Relaxed point defects in PbGaF7 (P21)

Each is one defect in a periodic cell, named by the atoms that it adds and removes. Nearby atoms may have rearranged, and its site needn't be the most stable one. Unless it was free, the lattice is the bulk crystal's, which may come from another functional.

One interstitial Ag atom (AgF56Ga8Pb8), relaxed in r2SCAN with the lattice free:
73
Lattice="-4.1808 -5.4195 -7.6355 4.1713 -5.4081 7.632 1.3286 0.0084 22.9255" pbc="T T T"
F -1.978 -5.206 -2.167
F -0.376 -4.778 -0.22
F -2.154 -6.786 0.13
Pb 0.665 -9.516 1.41
Pb 0.688 -3.975 1.405
F -1.098 -8.41 2.05
Ga -2.136 -6.798 2.002
F -0.547 -5.758 2.076
F -3.277 -5.3 2.061
F -1.114 -3.02 2.074
F 0.699 -9.418 3.682
F 0.649 -4.149 3.677
Ag 0.721 -6.812 3.787
F -2.051 -6.768 3.893
F -0.893 -8.449 5.421
F -0.955 -3.047 5.409
F 2.121 -5.229 5.479
F 1.858 -2.586 5.493
Ga 0.631 -9.559 5.563
F 1.834 -8.044 5.589
F -0.381 -5.675 5.603
Ga 0.638 -4.002 5.552
Pb -2.169 -6.761 6.13
F 0.684 -9.51 7.435
F 3.76 -4.835 7.394
F 0.693 -4.018 7.424
F -1.855 -4.738 7.498
F -1.072 -7.46 7.752
F 2.058 -6.813 7.816
Pb -0.749 -4.044 9.104
F 0.905 -5.294 9.642
F 0.496 -7.885 9.72
Ga 2.069 -6.796 9.696
F 0.504 -2.462 9.74
F -1.929 -5.779 9.827
F 3.657 -5.771 9.805
F -0.711 -4.067 11.287
F 2.009 -6.757 11.553
F 0.817 -10.565 13.088
F -1.743 -5.743 13.11
F 0.802 -5.153 13.123
Ga -0.787 -4.09 13.147
F 0.391 -2.581 13.15
F 0.377 -7.983 13.176
F 3.819 -5.737 13.154
Pb 2.022 -6.747 13.762
F -0.734 -4.111 15.026
F 2.344 -4.738 15.098
F 3.126 -7.444 15.378
F 0.587 -1.344 15.427
F 0.601 -6.774 15.453
Pb 3.423 -4.049 16.742
F 1.648 -8.427 17.332
Ga 0.683 -6.782 17.338
F -0.518 -5.311 17.334
F 1.64 -3.016 17.317
Ga 0.705 -1.367 17.302
F 2.269 -5.779 17.426
F -0.865 -7.903 17.464
F 3.424 -4.046 18.939
F 0.671 -6.725 19.204
F 0.535 -1.375 19.174
F 1.806 -8.497 20.68
F 1.812 -3.06 20.716
F 2.477 -5.733 20.826
Ga 3.403 -4.071 20.802
Pb 0.662 -6.738 21.391
Pb 0.668 -1.323 21.435
F 3.487 -4.058 22.685
F 1.693 -7.525 23.027
F 1.77 -2.062 23.089
F 3.595 -5.343 24.941
F 3.306 -7.912 24.951
